Relaxed structures from a DFT study of interstitial H near the interface of pseudomorphic Al0.25Ga0.75N on GaN(0001)

They can include metastable forms and reference structures, such as a clean host or a free molecule. Learned potentials proposed many of the starting structures, and made any amorphous part.

A periodic cell (Al40Ga280HN320, charge -1), relaxed in HSE06:
641
Lattice="12.7344 11.0283 0 -12.7344 11.0283 0 0 0 25.7721" pbc="T T T"
N -0.001 1.841 0.708
N -4.779 4.595 0.712
N -1.591 4.595 0.711
N 1.589 4.595 0.711
N 4.777 4.595 0.712
N -6.368 7.352 0.667
N -3.185 7.355 0.712
N -0.001 7.353 0.668
N 3.183 7.355 0.712
N 6.366 7.352 0.667
N -11.142 10.108 0.708
N -7.961 10.108 0.71
N -4.774 10.108 0.712
N -1.595 10.108 0.713
N 1.592 10.108 0.713
N 4.772 10.108 0.712
N 7.959 10.108 0.71
N 11.139 10.108 0.708
N -9.551 12.867 0.666
N -6.367 12.869 0.712
N -3.184 12.866 0.668
N -0.001 12.868 0.712
N 3.182 12.866 0.668
N 6.365 12.869 0.712
N 9.549 12.867 0.666
N -4.778 15.622 0.711
N -1.591 15.621 0.711
N 1.589 15.621 0.711
N 4.776 15.622 0.712
N -3.185 18.382 0.71
N -0.001 18.38 0.666
N 3.183 18.382 0.71
Ga -3.185 3.671 1.333
Ga -0.001 3.676 1.345
Ga 3.183 3.671 1.333
Ga -4.781 6.436 1.336
Ga -1.588 6.436 1.335
Ga 1.586 6.436 1.335
Ga 4.779 6.436 1.336
Ga -9.552 9.19 1.345
Ga -6.368 9.185 1.335
Ga -3.185 9.19 1.349
Ga -0.001 9.185 1.337
Ga 3.182 9.19 1.349
Ga 6.366 9.185 1.335
Ga 9.55 9.19 1.345
Ga -4.772 11.95 1.335
Ga -1.598 11.95 1.336
Ga 1.595 11.95 1.336
Ga 4.769 11.95 1.336
Ga -11.139 11.95 1.331
Ga -7.965 11.95 1.333
Ga 7.962 11.95 1.333
Ga 11.137 11.95 1.331
Ga -6.368 14.704 1.348
Ga -3.185 14.699 1.335
Ga -0.001 14.704 1.348
Ga 3.182 14.699 1.335
Ga 6.366 14.704 1.348
Ga -4.782 17.464 1.334
Ga -1.588 17.464 1.333
Ga 1.586 17.464 1.333
Ga 4.779 17.464 1.334
Ga -0.001 20.213 1.331
N -3.185 3.675 3.29
N -0.001 3.677 3.296
N 3.183 3.675 3.29
N -4.778 6.435 3.292
N -1.591 6.436 3.292
N 1.589 6.436 3.292
N 4.776 6.435 3.292
N -9.551 9.19 3.296
N -6.368 9.188 3.291
N -3.185 9.19 3.301
N -0.001 9.188 3.294
N 3.182 9.19 3.301
N 6.365 9.188 3.291
N 9.549 9.19 3.296
N -11.141 11.949 3.288
N -7.961 11.949 3.29
N -4.774 11.948 3.292
N -1.595 11.948 3.293
N 1.592 11.948 3.293
N 4.772 11.948 3.292
N 7.959 11.949 3.29
N 11.139 11.949 3.288
N -6.368 14.705 3.3
N -3.185 14.702 3.292
N -0.001 14.703 3.3
N 3.183 14.702 3.292
N 6.365 14.705 3.3
N -4.779 17.462 3.291
N -1.592 17.461 3.29
N 1.589 17.461 3.29
N 4.777 17.462 3.291
N -0.001 20.216 3.287
Ga -0.001 1.838 3.925
Ga -4.776 4.596 3.929
Ga -1.594 4.596 3.928
Ga 1.591 4.596 3.928
Ga 4.774 4.596 3.929
Ga -6.369 7.352 3.934
Ga -3.185 7.351 3.932
Ga -0.001 7.352 3.935
Ga 3.182 7.351 3.931
Ga 6.366 7.352 3.934
Ga -11.144 10.11 3.925
Ga -7.959 10.11 3.927
Ga -4.778 10.11 3.931
Ga -1.592 10.11 3.932
Ga 1.59 10.11 3.932
Ga 4.775 10.11 3.931
Ga 7.957 10.11 3.927
Ga 11.142 10.11 3.925
Ga -9.551 12.867 3.93
Ga -6.368 12.866 3.929
Ga -3.185 12.866 3.934
Ga -0.001 12.865 3.931
Ga 3.182 12.866 3.934
Ga 6.365 12.866 3.929
Ga 9.549 12.867 3.93
Ga -4.776 15.624 3.93
Ga -1.594 15.623 3.929
Ga 1.592 15.623 3.929
Ga 4.773 15.624 3.93
Ga -3.185 18.379 3.927
Ga -0.001 18.38 3.929
Ga 3.183 18.379 3.927
N -0.001 1.839 5.878
N -4.778 4.597 5.884
N -1.593 4.597 5.881
N 1.591 4.597 5.881
N 4.776 4.597 5.884
N -6.369 7.353 5.888
N -3.185 7.352 5.887
N -0.001 7.352 5.889
N 3.182 7.352 5.887
N 6.367 7.353 5.888
N -11.143 10.109 5.878
N -7.959 10.109 5.881
N -4.777 10.109 5.887
N -1.593 10.109 5.888
N 1.59 10.109 5.888
N 4.774 10.109 5.887
N 7.956 10.109 5.881
N 11.141 10.109 5.878
N -9.55 12.868 5.882
N -6.366 12.867 5.884
N -3.184 12.866 5.888
N -0.001 12.865 5.887
N 3.182 12.866 5.888
N 6.364 12.867 5.884
N 9.547 12.868 5.882
N -4.776 15.624 5.886
N -1.593 15.622 5.884
N 1.591 15.622 5.884
N 4.773 15.624 5.886
N -3.186 18.38 5.881
N -0.001 18.378 5.882
N 3.183 18.38 5.881
Ga -3.185 3.679 6.52
Ga -0.001 3.677 6.52
Ga 3.182 3.679 6.52
Ga -4.777 6.434 6.525
Ga -1.594 6.432 6.526
Ga 1.591 6.432 6.526
Ga 4.775 6.434 6.525
Ga -9.552 9.19 6.519
Ga -6.37 9.191 6.526
Ga -3.185 9.19 6.526
Ga -0.001 9.19 6.526
Ga 3.183 9.19 6.526
Ga 6.367 9.191 6.526
Ga 9.549 9.19 6.519
Ga -11.144 11.948 6.516
Ga -7.958 11.946 6.52
Ga -4.777 11.947 6.525
Ga -1.593 11.946 6.526
Ga 1.59 11.946 6.526
Ga 4.774 11.947 6.525
Ga 7.956 11.946 6.52
Ga 11.141 11.948 6.516
Ga -6.368 14.705 6.524
Ga -3.185 14.704 6.524
Ga -0.001 14.704 6.523
Ga 3.182 14.704 6.524
Ga 6.365 14.705 6.524
Ga -4.775 17.462 6.525
Ga -1.595 17.461 6.52
Ga 1.593 17.461 6.52
Ga 4.773 17.462 6.525
Ga -0.001 20.219 6.516
N -3.186 3.682 8.471
N -0.001 3.679 8.472
N 3.183 3.683 8.471
N -4.778 6.435 8.479
N -1.593 6.432 8.48
N 1.591 6.432 8.48
N 4.776 6.435 8.479
N -9.55 9.19 8.472
N -6.37 9.191 8.479
N -3.185 9.189 8.483
N -0.001 9.189 8.481
N 3.183 9.189 8.483
N 6.368 9.191 8.479
N 9.548 9.19 8.472
N -11.141 11.949 8.465
N -7.955 11.945 8.471
N -4.776 11.946 8.479
N -1.592 11.946 8.48
N 1.59 11.946 8.48
N 4.773 11.946 8.479
N 7.953 11.945 8.471
N 11.139 11.949 8.465
N -6.367 14.705 8.48
N -3.185 14.703 8.478
N -0.001 14.703 8.48
N 3.183 14.703 8.478
N 6.365 14.705 8.48
N -4.775 17.462 8.479
N -1.597 17.458 8.47
N 1.595 17.458 8.47
N 4.772 17.462 8.479
N -0.001 20.216 8.465
Ga -0.001 1.837 9.107
Ga -4.776 4.597 9.118
Ga -1.592 4.592 9.121
Ga 1.59 4.592 9.121
Ga 4.774 4.597 9.118
Ga -3.185 7.349 9.12
Ga -0.001 7.35 9.118
Ga 3.183 7.349 9.12
Ga -6.371 7.353 9.117
Ga 6.368 7.354 9.117
Ga -11.145 10.11 9.107
Ga -7.964 10.11 9.121
Ga -4.78 10.109 9.12
Ga -1.592 10.108 9.12
Ga 1.59 10.108 9.12
Ga 4.777 10.109 9.12
Ga 7.961 10.11 9.121
Ga 11.142 10.11 9.107
Ga -9.547 12.87 9.101
Ga -6.368 12.865 9.117
Ga -3.185 12.866 9.116
Ga -0.001 12.865 9.118
Ga 3.182 12.866 9.116
Ga 6.366 12.865 9.117
Ga 9.544 12.87 9.101
Ga -4.775 15.626 9.119
Ga -1.595 15.624 9.117
Ga 1.592 15.624 9.117
Ga 4.772 15.626 9.119
Ga -3.183 18.383 9.121
Ga -0.001 18.375 9.101
Ga 3.18 18.383 9.121
N -11.148 10.112 11.05
N 11.145 10.112 11.05
N -9.534 12.877 11.041
N 9.532 12.877 11.041
N -0.001 18.361 11.04
N -0.001 1.835 11.05
N -4.779 4.601 11.072
N -1.593 4.591 11.076
N 1.59 4.591 11.076
N 4.776 4.601 11.072
N -3.185 7.347 11.076
N -0.001 7.349 11.07
N 3.182 7.347 11.076
N -6.372 7.355 11.069
N 6.37 7.355 11.069
N -7.965 10.112 11.076
N -4.781 10.109 11.076
N -1.591 10.108 11.075
N 1.589 10.108 11.075
N 4.779 10.109 11.076
N 7.962 10.112 11.075
N -6.363 12.866 11.072
N -3.183 12.864 11.068
N -0.001 12.861 11.074
N 3.181 12.864 11.068
N 6.361 12.866 11.072
N -4.771 15.628 11.074
N -1.596 15.62 11.071
N 1.593 15.62 11.071
N 4.769 15.628 11.075
N -3.181 18.384 11.075
N 3.178 18.384 11.075
Ga -3.188 3.673 11.712
Ga -0.001 3.656 11.724
Ga 3.185 3.673 11.712
Ga -4.783 6.436 11.715
Ga -1.59 6.426 11.718
Ga 1.588 6.426 11.718
Ga 4.78 6.436 11.715
Ga -9.57 9.202 11.723
Ga -6.377 9.191 11.717
Ga -3.187 9.187 11.703
Ga -0.001 9.183 11.715
Ga 3.184 9.187 11.703
Ga 6.375 9.191 11.717
Ga 9.568 9.201 11.723
Ga -4.774 11.948 11.714
Ga -1.595 11.946 11.714
Ga 1.592 11.946 11.714
Ga 4.772 11.947 11.714
Ga -11.129 11.957 11.688
Ga -7.963 11.952 11.712
Ga 7.96 11.952 11.712
Ga 11.127 11.957 11.688
Ga -6.366 14.707 11.702
Ga -3.184 14.701 11.713
Ga -0.001 14.703 11.702
Ga 3.182 14.701 11.713
Ga 6.364 14.707 11.702
Ga -4.771 17.468 11.717
Ga -1.588 17.462 11.711
Ga 1.586 17.462 11.711
Ga 4.769 17.468 11.717
Ga -0.001 20.203 11.688
N -11.037 12.01 13.602
N 11.035 12.01 13.602
N -0.001 14.697 13.65
N -0.001 20.097 13.603
N -0.001 3.638 13.666
N -3.2 3.659 13.672
N 3.198 3.659 13.672
N -1.562 6.443 13.677
N 1.56 6.443 13.677
N -4.814 6.458 13.674
N 4.811 6.458 13.674
N -9.586 9.211 13.666
N -6.378 9.16 13.676
N -3.186 9.188 13.651
N -0.001 9.151 13.675
N 3.184 9.188 13.651
N 6.375 9.16 13.676
N 9.584 9.211 13.666
N -7.969 11.971 13.671
N -4.74 11.962 13.674
N -1.622 11.96 13.674
N 1.62 11.96 13.674
N 4.738 11.962 13.673
N 7.966 11.971 13.671
N -6.361 14.709 13.65
N -3.186 14.663 13.673
N 3.183 14.663 13.673
N 6.359 14.709 13.65
N -4.799 17.485 13.676
N -1.569 17.458 13.671
N 1.567 17.458 13.671
N 4.796 17.485 13.676
Ga -0.001 1.718 14.322
Ga -4.784 4.602 14.29
Ga -1.581 4.572 14.29
Ga 1.578 4.572 14.29
Ga 4.782 4.602 14.29
Ga -3.184 7.349 14.289
Al -0.001 7.345 14.277
Ga 3.182 7.349 14.289
Al -6.376 7.358 14.277
Al 6.374 7.358 14.277
Ga -7.988 10.112 14.29
Ga -4.781 10.106 14.289
Ga -1.596 10.104 14.29
Ga 1.593 10.104 14.29
Ga 4.779 10.106 14.289
Ga 7.985 10.112 14.29
Ga -11.248 10.171 14.322
Ga 11.246 10.171 14.322
Al -9.533 12.878 14.262
Ga -6.36 12.87 14.29
Al -3.183 12.863 14.277
Ga -0.001 12.864 14.29
Al 3.181 12.863 14.277
Ga 6.358 12.87 14.29
Al 9.53 12.878 14.262
Ga -4.773 15.629 14.289
Ga -1.594 15.616 14.29
Ga 1.591 15.616 14.29
Ga 4.77 15.629 14.289
Ga -3.17 18.405 14.29
Al -0.001 18.359 14.262
Ga 3.167 18.405 14.29
H -0.001 0.001 14.945
N -4.809 4.579 16.249
N 4.806 4.579 16.249
N -6.368 7.352 16.174
N -3.187 7.39 16.247
N -0.001 7.355 16.174
N 3.184 7.39 16.247
N 6.365 7.352 16.174
N -4.743 10.093 16.247
N -1.623 10.092 16.247
N 1.62 10.092 16.247
N 4.741 10.093 16.247
N -9.552 12.867 16.167
N -6.366 12.901 16.249
N -3.184 12.865 16.173
N -0.001 12.9 16.248
N 3.181 12.865 16.173
N 6.364 12.901 16.249
N 9.549 12.867 16.167
N -4.807 15.603 16.247
N -1.563 15.603 16.249
N 1.56 15.603 16.249
N 4.804 15.603 16.247
N -0.001 18.38 16.167
N -0.001 1.919 16.303
N -1.567 4.588 16.252
N 1.564 4.588 16.252
N -11.074 10.07 16.303
N -7.981 10.091 16.252
N 7.978 10.091 16.252
N 11.072 10.07 16.303
N -3.19 18.407 16.252
N 3.188 18.408 16.252
Ga -3.182 3.665 16.846
Ga 3.179 3.665 16.846
Ga -4.784 6.437 16.849
Ga -1.589 6.44 16.848
Ga 1.586 6.44 16.848
Ga 4.782 6.437 16.849
Ga -6.365 9.183 16.849
Al -3.185 9.191 16.845
Ga -0.001 9.181 16.849
Al 3.182 9.191 16.845
Ga 6.363 9.183 16.849
Ga -11.148 11.945 16.848
Ga 11.145 11.945 16.848
Ga -7.972 11.951 16.846
Ga -4.77 11.952 16.849
Ga -1.6 11.951 16.849
Ga 1.598 11.951 16.849
Ga 4.768 11.952 16.849
Ga 7.97 11.951 16.846
Al -6.369 14.703 16.845
Ga -3.184 14.696 16.849
Al -0.001 14.704 16.846
Ga 3.182 14.696 16.849
Al 6.366 14.703 16.845
Ga -4.784 17.462 16.849
Ga -1.584 17.47 16.846
Ga 1.582 17.47 16.846
Ga 4.782 17.462 16.849
Ga -0.001 20.223 16.848
Al -0.001 3.697 16.861
Al -9.534 9.18 16.861
Al 9.532 9.18 16.861
N -3.184 9.192 18.739
N 3.181 9.192 18.739
N -6.368 14.704 18.74
N -0.001 14.703 18.74
N 6.366 14.704 18.74
N -3.185 3.64 18.809
N 3.183 3.64 18.809
N -0.001 3.693 18.758
N -4.808 6.453 18.809
N -1.562 6.457 18.81
N 1.559 6.457 18.81
N 4.806 6.452 18.809
N -9.538 9.182 18.757
N -6.364 9.152 18.81
N -0.001 9.155 18.808
N 6.361 9.152 18.81
N 9.536 9.182 18.757
N -11.109 11.968 18.817
N -7.991 11.966 18.809
N -4.743 11.966 18.809
N -1.625 11.966 18.808
N 1.623 11.966 18.808
N 4.741 11.966 18.809
N 7.989 11.966 18.809
N 11.106 11.968 18.817
N -3.185 14.666 18.809
N 3.183 14.666 18.809
N -4.812 17.476 18.81
N -1.561 17.478 18.809
N 1.559 17.478 18.809
N 4.81 17.476 18.81
N -0.001 20.178 18.817
Ga -0.001 1.85 19.403
Ga -4.782 4.591 19.409
Ga -1.589 4.596 19.414
Ga 1.587 4.596 19.414
Ga 4.78 4.591 19.409
Al -6.368 7.352 19.409
Ga -3.185 7.362 19.41
Al -0.001 7.353 19.41
Ga 3.183 7.362 19.41
Al 6.365 7.352 19.409
Ga -11.134 10.104 19.403
Ga -7.962 10.106 19.414
Ga -4.769 10.106 19.41
Ga -1.599 10.106 19.41
Ga 1.597 10.106 19.41
Ga 4.766 10.106 19.41
Ga 7.96 10.106 19.414
Ga 11.132 10.104 19.403
Al -9.553 12.866 19.409
Ga -6.37 12.873 19.409
Al -3.185 12.866 19.409
Ga -0.001 12.874 19.41
Al 3.182 12.866 19.409
Ga 6.367 12.873 19.409
Al 9.55 12.866 19.409
Ga -4.784 15.618 19.41
Ga -1.586 15.62 19.409
Ga 1.584 15.62 19.409
Ga 4.782 15.618 19.41
Ga -3.187 18.383 19.414
Al -0.001 18.381 19.409
Ga 3.185 18.383 19.414
N -6.368 7.352 21.301
N -0.001 7.354 21.301
N 6.366 7.352 21.301
N -9.549 12.868 21.302
N -3.184 12.866 21.301
N 3.182 12.866 21.301
N 9.547 12.868 21.302
N -0.001 18.377 21.302
N -0.001 1.877 21.37
N -4.81 4.577 21.37
N -1.563 4.58 21.375
N 1.561 4.58 21.375
N 4.808 4.577 21.37
N -3.185 7.391 21.371
N 3.183 7.391 21.371
N -11.11 10.09 21.37
N -7.989 10.091 21.375
N -4.743 10.091 21.371
N -1.625 10.091 21.37
N 1.623 10.091 21.37
N 4.741 10.091 21.371
N 7.987 10.091 21.374
N 11.107 10.09 21.37
N -6.367 12.904 21.37
N -0.001 12.903 21.37
N 6.365 12.904 21.37
N -4.809 15.604 21.371
N -1.561 15.603 21.37
N 1.558 15.603 21.37
N 4.806 15.604 21.371
N -3.186 18.414 21.374
N 3.183 18.414 21.374
Ga -3.186 3.668 21.972
Al -0.001 3.677 21.97
Ga 3.183 3.668 21.972
Ga -4.784 6.437 21.971
Ga -1.586 6.439 21.973
Ga 1.584 6.439 21.973
Ga 4.782 6.438 21.971
Al -9.552 9.19 21.97
Ga -6.367 9.181 21.972
Al -3.185 9.191 21.973
Ga -0.001 9.182 21.972
Al 3.182 9.191 21.973
Ga 6.365 9.181 21.972
Al 9.549 9.19 21.97
Ga -11.137 11.951 21.966
Ga -7.967 11.952 21.972
Ga -4.769 11.952 21.971
Ga -1.6 11.952 21.972
Ga 1.598 11.952 21.972
Ga 4.767 11.952 21.971
Ga 7.965 11.952 21.972
Ga 11.135 11.951 21.966
Al -6.368 14.704 21.972
Ga -3.185 14.695 21.971
Al -0.001 14.704 21.972
Ga 3.182 14.695 21.971
Al 6.366 14.704 21.972
Ga -4.785 17.465 21.972
Ga -1.585 17.465 21.972
Ga 1.583 17.465 21.972
Ga 4.782 17.465 21.972
Ga -0.001 20.211 21.966
N -3.186 3.637 23.93
N 3.183 3.637 23.93
N -0.001 3.678 23.866
N -4.81 6.453 23.93
N -1.559 6.455 23.931
N 1.556 6.455 23.931
N 4.808 6.453 23.93
N -9.551 9.19 23.866
N -6.367 9.15 23.93
N -3.184 9.191 23.868
N -0.001 9.152 23.93
N 3.182 9.191 23.868
N 6.364 9.15 23.93
N 9.548 9.19 23.866
N -11.109 11.967 23.927
N -7.993 11.967 23.93
N -4.742 11.967 23.93
N -1.627 11.967 23.93
N 1.625 11.967 23.93
N 4.739 11.967 23.93
N 7.991 11.967 23.93
N 11.106 11.967 23.927
N -6.368 14.704 23.867
N -3.185 14.664 23.929
N -0.001 14.703 23.867
N 3.182 14.664 23.929
N 6.366 14.704 23.867
N -4.812 17.48 23.93
N -1.559 17.48 23.93
N 1.556 17.48 23.93
N 4.81 17.48 23.93
N -0.001 20.178 23.927
Ga -0.001 1.843 24.526
Ga -4.781 4.593 24.53
Ga -1.589 4.593 24.529
Ga 1.586 4.593 24.529
Ga 4.779 4.593 24.53
Al -6.368 7.352 24.54
Ga -3.185 7.358 24.531
Al -0.001 7.353 24.541
Ga 3.183 7.358 24.531
Al 6.365 7.352 24.54
Ga -11.14 10.107 24.526
Ga -7.964 10.107 24.529
Ga -4.772 10.107 24.531
Ga -1.597 10.107 24.531
Ga 1.595 10.107 24.531
Ga 4.769 10.107 24.531
Ga 7.962 10.107 24.529
Ga 11.137 10.107 24.526
Al -9.552 12.866 24.538
Ga -6.368 12.871 24.53
Al -3.185 12.866 24.54
Ga -0.001 12.871 24.531
Al 3.182 12.866 24.54
Ga 6.366 12.871 24.53
Al 9.55 12.866 24.538
Ga -4.781 15.62 24.53
Ga -1.589 15.62 24.53
Ga 1.586 15.62 24.53
Ga 4.779 15.62 24.53
Ga -3.185 18.385 24.529
Al -0.001 18.381 24.538
Ga 3.183 18.385 24.529
